Relaxed point defects in Zr9Ta3Pd32Al14 (Cmm2)

Each is one defect in a periodic cell, named by the atoms that it adds and removes. Nearby atoms may have rearranged, and its site needn't be the most stable one. Unless it was free, the lattice is the bulk crystal's, which may come from another functional.

One interstitial C atom (Al14CPd32Ta3Zr9), relaxed in r2SCAN with the lattice free:
59
Lattice="6.1496 6.1238 0 -6.1496 6.1238 0 0 12.2475 12.2463" pbc="T T T"
Zr 0.036 2.453 0.026
Al -3.039 3.063 0.022
Al 0.036 6.125 0.016
Al -3.039 9.187 0.022
Zr 0.036 9.797 0.026
Pd -1.421 4.702 1.445
Pd 1.493 4.702 1.445
Pd -1.421 7.549 1.445
Pd 1.493 7.549 1.445
Pd -4.108 8.12 2.003
Pd 4.179 8.12 2.003
Pd -1.971 10.254 2.003
Pd 2.042 10.254 2.003
Zr 0.036 12.249 2.392
Al -3.049 6.125 3.044
Al -3.03 12.249 3.044
Al -6.114 9.194 3.066
Al 0.036 9.18 3.066
Zr 0.036 6.125 3.643
Pd -1.965 8.115 4.148
Pd 2.036 8.115 4.148
Pd -4.113 10.26 4.148
Pd 4.185 10.26 4.148
Pd -1.414 10.808 4.706
Pd 1.485 10.808 4.706
Pd -1.414 13.69 4.706
Pd 1.485 13.69 4.706
Zr -3.603 12.249 6.15
Al 0.036 12.249 6.136
Zr 3.675 12.249 6.15
Zr 0.036 8.631 6.151
Al -3.039 9.187 6.155
Al -3.039 15.311 6.155
Zr 0.036 15.867 6.151
Pd -1.394 10.827 7.613
Pd 1.466 10.827 7.613
Pd -1.394 13.671 7.613
Pd 1.466 13.671 7.613
Pd -4.111 14.241 8.151
Pd 4.183 14.241 8.151
Pd -1.967 16.381 8.151
Pd 2.038 16.381 8.151
Zr 0.036 18.373 8.664
Al -3.004 12.249 9.239
Al -6.114 15.334 9.225
Al 0.036 15.288 9.225
Al -3.074 18.373 9.239
Ta 0.036 12.249 9.975
Pd -1.958 14.234 10.296
Pd 2.029 14.234 10.296
Pd -4.12 16.388 10.296
Pd 4.192 16.388 10.296
Pd -1.427 16.947 10.84
Pd 1.499 16.947 10.84
Pd -1.427 19.798 10.84
Pd 1.499 19.798 10.84
C -6.114 18.373 12.225
Ta -3.964 18.373 12.245
Ta 4.035 18.373 12.245
